Relaxed surfaces of SnAs3 (R-3m)

Miller indices refer to the conventional cell with roughly a = 7.8 Å, c = 11.1 Å. A slab's termination, or an adsorbate's site, needn't be the most stable one. Unless it was free, the lattice is the bulk crystal's, which may come from another functional.

A (10-11) slab (18 As and 6 Sn atoms), relaxed in r2SCAN:
24
Lattice="5.83 0 0 -0.5918 5.7999 0 0 0 28.8451" pbc="T T F"
As 3.751 1.878 7.329
As 0.336 2.176 7.509
Sn 0.375 4.927 7.49
As 3.108 5.245 7.509
As 0.545 2.013 9.952
As 3.291 5.053 9.952
Sn 3.278 2.305 10.087
As -0.098 5.354 10.211
As 3.416 2.18 12.898
Sn 0.024 5.244 13.028
As 0.01 2.478 13.184
As 2.774 5.538 13.184
As 0.097 2.399 15.661
As 2.861 5.46 15.661
Sn 2.847 2.694 15.817
As -0.545 5.758 15.947
As 2.97 2.583 18.634
Sn -0.407 5.633 18.758
As 2.918 0.125 18.893
As 5.41 2.885 18.893
As -0.237 2.693 21.336
As 2.535 5.762 21.336
Sn 2.496 3.011 21.355
As 5.542 0.26 21.516

A (0001) slab (18 As and 6 Sn atoms), relaxed in r2SCAN:
24
Lattice="7.8153 0 0 -3.9076 6.7682 0 0 0 23.3219" pbc="T T F"
Sn 0 0 7.217
As -1.85 3.444 7.437
As 1.85 3.444 7.437
As 0 6.648 7.437
As 0 2.379 8.675
As -1.847 5.579 8.675
As 1.847 5.579 8.675
Sn 3.908 2.256 8.778
Sn 0 4.512 10.885
As 2.084 1.203 11.034
As 5.731 1.203 11.034
As 3.908 4.362 11.034
As 3.908 0.15 12.288
As 2.084 3.309 12.288
As 5.731 3.309 12.288
Sn 0 0 12.437
Sn 3.908 2.256 14.544
As 0 2.133 14.647
As -2.06 5.702 14.647
As 2.06 5.702 14.647
As 1.85 1.068 15.885
As 5.966 1.068 15.885
As 3.908 4.633 15.885
Sn 0 4.512 16.105

A (10-14) slab (30 As and 10 Sn atoms), relaxed in r2SCAN:
40
Lattice="7.8153 0 0 0 9.7503 0 0 0 26.463" pbc="T T F"
As 2.071 4.227 7.271
As 5.744 4.227 7.271
As 3.908 5.63 8.072
Sn 0 1.03 8.209
Sn 0 5.656 8.315
As 3.908 1.206 8.374
As 2.056 2.639 9.145
As 5.759 2.639 9.145
As 1.838 7.783 9.74
As 5.977 7.783 9.74
As 0 9.222 10.486
Sn 3.908 9.393 10.575
Sn 3.908 4.59 10.67
As 0 4.807 10.958
As 1.882 6.241 11.646
As 5.933 6.241 11.646
As 2.098 1.453 12.246
As 5.718 1.453 12.246
As 3.908 2.949 12.963
Sn 0 3.033 13.152
Sn 0 8.133 13.311
As 3.908 8.217 13.5
As 2.098 9.713 14.217
As 5.718 9.713 14.217
As 1.882 4.924 14.817
As 5.933 4.924 14.817
As 0 6.359 15.505
Sn 3.908 6.575 15.793
Sn 3.908 1.773 15.888
As 0 1.943 15.977
As 1.838 3.382 16.723
As 5.977 3.382 16.723
As 2.056 8.526 17.318
As 5.759 8.526 17.318
As 3.908 0.209 18.089
Sn 0 5.509 18.148
Sn 0 0.385 18.254
As 3.908 5.536 18.391
As 2.071 6.938 19.192
As 5.744 6.938 19.192

A (10-10) slab (30 As and 10 Sn atoms), relaxed in r2SCAN with the first 12 atoms held:
40
Lattice="7.8153 0 0 0 11.0756 0 0 0 25.5604" pbc="T T F"
As 3.908 6.777 11.533
Sn 0 0.829 11.652
Sn 0 6.555 11.652
As 3.908 0.607 11.771
As 1.851 4.298 12.721
As 5.964 4.298 12.721
As 2.057 10.469 12.84
As 5.758 10.469 12.84
As 0 3.085 13.789
Sn 3.908 2.863 13.908
Sn 3.908 8.213 13.908
As 0 7.99 14.027
Sn 0 9.063 7.178
As 3.908 8.883 7.482
As 1.846 1.535 8.262
As 5.969 1.535 8.262
As 2.018 7.552 8.326
As 5.798 7.552 8.326
As 0 0.124 8.998
Sn 3.908 11.074 9.083
Sn 3.908 4.943 9.327
As 0 4.656 9.454
As 1.853 3.285 10.267
As 5.962 3.285 10.267
As 2.003 8.154 10.693
As 5.812 8.154 10.693
As 1.905 6.613 14.868
As 5.91 6.613 14.868
As 2.054 0.407 15.293
As 5.761 0.407 15.293
As 3.908 10.111 16.106
Sn 0 9.824 16.233
Sn 0 3.694 16.478
As 3.908 3.568 16.562
As 1.89 7.215 17.234
As 5.925 7.215 17.234
As 2.061 2.156 17.298
As 5.754 2.156 17.298
As 0 5.884 18.078
Sn 3.908 5.705 18.382

A (21-31) slab (30 As and 10 Sn atoms), relaxed in r2SCAN:
40
Lattice="5.83 0 0 1.7753 13.4386 0 0 0 27.9123" pbc="T T F"
As 2.574 8.632 7.052
As 6.002 8.812 7.239
As 2.754 6.672 8.469
Sn 5.436 6.523 8.729
As 5.797 10.002 9.4
Sn 3.063 10.022 9.497
As 2.126 3.569 9.614
As 5.55 3.948 9.705
As 2.141 1.469 10.848
As 2.585 7.6 10.808
As 5.981 8.067 10.918
Sn 4.862 1.062 10.957
As 5.299 4.807 12.019
Sn 2.55 5.024 12.006
As 3.027 11.505 12.031
As 6.469 12.008 12.168
As 1.909 2.243 13.188
As 5.305 2.669 13.237
As 3.01 9.461 13.391
Sn 5.759 9.166 13.532
Sn 3.621 13.166 14.381
As 6.371 12.871 14.521
As 2.301 6.225 14.675
As 5.697 6.65 14.724
As 2.912 10.324 15.744
Sn 5.055 3.87 15.907
As 2.306 4.086 15.893
As 6.354 10.827 15.882
As 1.624 0.827 16.994
Sn 2.743 7.832 16.955
As 5.021 1.294 17.104
As 5.465 7.425 17.064
As 2.056 4.946 18.207
As 5.479 5.325 18.298
Sn 6.318 12.31 18.415
As 3.583 12.331 18.512
Sn 2.17 2.37 19.183
As 4.852 2.221 19.443
As 1.603 0.082 20.673
As 5.031 0.262 20.86

A (11-23) slab (24 As and 8 Sn atoms), relaxed in r2SCAN:
32
Lattice="5.83 0 0 -0.5918 12.4818 0 0 0 26.4925" pbc="T T F"
Sn 0.179 2.264 7.647
As 2.864 2.299 7.961
As 3.076 4.647 8.603
As 5.495 4.688 8.991
Sn -0.114 7.298 10.025
As 3.08 1.169 10.116
As 5.511 1.27 10.27
As 2.625 7.475 10.287
As 2.721 9.778 11.134
As -0.111 3.539 11.178
Sn 2.617 3.724 11.201
As 5.144 9.963 11.437
As 2.848 6.248 12.401
As 5.294 6.374 12.633
Sn 5.243 12.37 12.733
As 2.727 0.151 12.959
As 5.382 8.679 13.534
Sn 2.275 8.942 13.759
As 2.816 2.456 13.86
As 5.261 2.582 14.092
As 2.374 11.349 15.056
Sn 5.492 5.106 15.292
As 2.39 5.292 15.314
As 4.797 11.534 15.359
As 5.485 1.355 16.205
As 2.599 7.56 16.223
As 5.029 7.661 16.376
Sn 2.394 1.532 16.468
As 2.615 4.143 17.502
As 5.033 4.183 17.89
As 5.246 6.531 18.532
Sn 2.1 6.566 18.845

A (21-34) slab (36 As and 12 Sn atoms), relaxed in r2SCAN with the first 20 atoms held:
48
Lattice="5.83 0 0 -1.1836 17.8267 0 0 0 27.5602" pbc="T T F"
As 2.844 7.886 11.67
As 2.252 16.619 11.769
As 5.266 8.086 12.033
As 4.674 16.818 12.132
As -0.505 10.485 12.56
Sn 0.037 1.691 12.777
Sn 2.242 10.674 12.904
As 2.785 1.88 13.121
As 2.252 13.374 13.549
As 2.844 4.28 13.648
As 4.674 13.573 13.912
As 5.266 4.479 14.011
As 4.733 15.973 14.439
Sn 5.276 7.178 14.656
Sn 1.65 16.161 14.783
As 2.193 7.367 15
As 2.844 1.034 15.428
As 2.252 9.767 15.527
As 5.266 1.233 15.791
As 4.674 9.966 15.89
Sn 0.227 3.352 7.494
As 2.905 3.383 7.828
As 3.112 5.8 8.163
As -0.298 5.911 8.559
Sn -0.094 8.643 9.257
As 2.634 8.854 9.456
As 3.092 2.545 10.104
As 2.685 11.224 10.064
As 5.522 2.691 10.232
As -0.726 11.415 10.314
As -0.086 5.057 10.864
Sn 2.651 5.223 10.855
Sn -0.626 14.002 11.237
As 2.119 14.265 11.269
As 5.399 3.587 16.291
Sn 2.313 3.85 16.323
Sn 4.867 12.629 16.705
As 1.773 12.796 16.696
As 2.414 6.437 17.246
As 1.996 15.161 17.328
As 4.832 6.628 17.496
As 4.426 15.307 17.456
As 4.884 8.998 18.104
Sn 1.782 9.21 18.303
As 1.985 11.941 19.001
As 4.405 12.053 19.397
As 4.613 14.47 19.733
Sn 1.461 14.501 20.066

A (12-35) slab (42 As and 14 Sn atoms), relaxed in r2SCAN:
56
Lattice="5.83 0 0 -0.5918 20.0027 0 0 0 28.6557" pbc="T T F"
Sn 0.304 1.424 7.605
As 2.976 1.504 7.849
As 3.174 3.7 8.89
As 5.598 3.68 9.228
Sn 5.409 13.741 9.372
As 2.271 13.801 9.644
As 2.566 19.993 9.747
As 5.592 0.032 10.016
As 2.457 16.023 10.615
Sn -0.051 6.064 10.708
As 2.681 6.221 10.937
As 4.884 16.004 10.982
As -0.01 2.193 11.194
Sn 2.728 2.303 11.306
As 2.478 12.323 11.596
As 4.909 12.449 11.832
As 2.748 8.388 12.087
Sn 5.234 18.446 12.305
As 5.156 8.521 12.458
As 2.137 18.544 12.606
As 2.881 4.677 12.846
As 5.106 14.593 13.019
Sn 2.013 14.702 13.043
As 5.317 4.771 13.14
As 2.848 0.752 13.711
As 5.275 0.804 14.054
Sn 5.226 10.73 14.096
As 5.397 6.929 14.345
As 2.121 10.95 14.311
Sn 2.292 7.149 14.56
As 2.243 17.075 14.602
As 4.67 17.127 14.945
As 2.201 13.108 15.516
Sn 5.505 3.177 15.612
As 2.412 3.286 15.637
As 4.637 13.202 15.81
As 4.789 19.338 16.049
As 2.362 9.358 16.198
Sn 1.692 19.436 16.351
As 4.77 9.491 16.569
As 2.608 5.431 16.823
As 5.039 5.556 17.06
Sn 4.79 15.576 17.35
As 1.698 15.686 17.462
As 2.633 1.875 17.674
As 4.837 11.658 17.718
Sn 1.739 11.815 17.948
As 5.06 1.856 18.041
As 1.926 17.847 18.64
As 4.36 17.888 18.908
As 5.247 4.078 19.012
Sn 2.109 4.138 19.284
As 1.92 14.199 19.428
As 4.344 14.179 19.766
As 4.541 16.375 20.806
Sn 1.384 16.455 21.051

A (12-35) slab (60 As and 20 Sn atoms), relaxed in r2SCAN:
80
Lattice="5.83 0 0 -0.5918 20.0027 0 0 0 33.6794" pbc="T T F"
Sn 0.248 1.487 7.633
As 2.92 1.555 7.901
As 3.113 3.734 8.978
As 5.537 3.707 9.309
Sn -0.369 13.742 9.321
As 2.308 13.832 9.598
As 3.095 0.032 9.789
As 5.53 0.08 10.045
As 2.497 16.035 10.618
Sn -0.147 6.098 10.771
As 4.924 16.013 10.942
As 2.561 6.231 11.034
As 5.755 2.214 11.264
Sn 2.664 2.322 11.384
As 2.488 12.354 11.525
As 4.92 12.46 11.792
As 2.631 8.385 12.21
Sn 5.211 18.444 12.268
As 5.05 8.51 12.53
As 2.119 18.536 12.6
As 2.732 4.698 12.932
As 5.138 14.615 12.969
Sn 2.048 14.672 13.064
As 5.17 4.83 13.255
As 2.795 0.713 13.76
Sn 5.181 10.799 14.021
As 5.221 0.787 14.107
As 2.082 10.949 14.335
As 5.268 6.996 14.461
As 2.198 17.073 14.592
Sn 2.18 7.132 14.71
As 4.62 17.139 14.951
As 2.136 13.119 15.487
Sn 5.331 3.154 15.555
As 2.248 3.296 15.828
As 4.559 13.167 15.862
As 4.745 19.323 16.097
As 2.206 9.423 16.29
Sn 1.661 19.418 16.423
As 4.626 9.527 16.678
As 2.3 5.454 17.001
Sn 4.673 15.566 17.257
As 4.72 5.558 17.389
As 1.589 15.66 17.582
As 2.367 1.814 17.817
As 4.678 11.685 17.851
Sn 1.595 11.827 18.124
As 4.79 1.862 18.193
As 1.714 17.844 18.729
Sn 4.746 7.849 18.969
As 4.136 17.91 19.087
As 1.658 7.985 19.218
As 4.844 4.032 19.344
As 1.705 14.193 19.572
Sn 1.745 4.181 19.659
As 4.131 14.267 19.92
As 1.756 10.15 20.424
Sn 4.878 0.309 20.616
As 1.788 0.365 20.71
As 4.194 10.282 20.747
As 1.875 6.471 21.15
As 4.215 16.447 21.079
Sn 1.123 16.54 21.411
As 4.295 6.596 21.469
As 2.006 2.52 21.887
As 4.438 2.626 22.154
Sn 4.262 12.659 22.296
As 1.17 12.766 22.416
As 4.365 8.749 22.646
As 1.41 18.97 22.737
Sn 1.243 8.882 22.909
As 3.837 18.948 23.062
As 1.396 14.9 23.634
As 3.831 14.948 23.891
As 4.618 1.148 24.081
Sn 1.465 1.239 24.359
As 1.389 11.273 24.37
As 3.812 11.247 24.701
As 4.006 13.425 25.778
Sn 0.848 13.493 26.046

A (11-26) slab (42 As and 14 Sn atoms), relaxed in r2SCAN:
56
Lattice="9.7503 0 0 3.486 11.9997 0 0 0 26.9724" pbc="T T F"
As 8.956 6.121 7.427
Sn 7.345 4.039 7.95
As 8.979 9.679 8.098
As 7.507 7.79 8.479
As 11.958 7.608 8.822
As 5.441 1.557 8.968
As 10.532 5.69 9.248
Sn 12.195 11.459 9.404
Sn 7.546 11.343 9.65
As 5.419 5.175 9.717
As 10.58 9.323 9.949
As 3.986 3.209 9.997
As 8.467 3.188 10.417
As 5.482 9.295 10.56
As 7.064 1.195 10.778
Sn 8.691 7.031 10.909
Sn 3.819 7.143 10.931
As 1.972 0.867 11.293
As 7.058 4.857 11.539
As 3.991 10.934 11.64
As 2.021 4.987 12.171
As 8.473 10.802 12.183
As 7.035 8.826 12.427
Sn 5.048 2.718 12.577
Sn 10.19 2.773 12.601
As 11.758 8.543 12.921
As 3.511 0.509 13.192
As 10.285 6.629 13.252
As 5.022 6.452 13.721
As 8.31 0.572 13.781
As 3.549 4.538 14.052
Sn 5.117 10.308 14.372
Sn 10.259 10.363 14.396
As 8.272 4.255 14.546
As 6.834 2.279 14.789
As 3.536 8.093 14.802
As 1.565 2.147 15.333
As 8.249 8.223 15.434
As 0.098 0.214 15.679
Sn 1.738 5.938 16.041
Sn 6.616 6.05 16.063
As 8.243 11.886 16.195
As 9.825 3.785 16.412
As 6.839 9.893 16.555
As 4.727 3.758 17.023
As 11.321 9.871 16.976
Sn 7.761 1.738 17.322
As 9.888 7.905 17.256
Sn 3.111 1.622 17.569
As 4.775 7.39 17.725
As 9.866 11.524 18.004
As 3.349 5.472 18.151
As 7.799 5.29 18.494
As 6.327 3.401 18.875
Sn 7.962 9.041 19.022
As 6.351 6.96 19.545
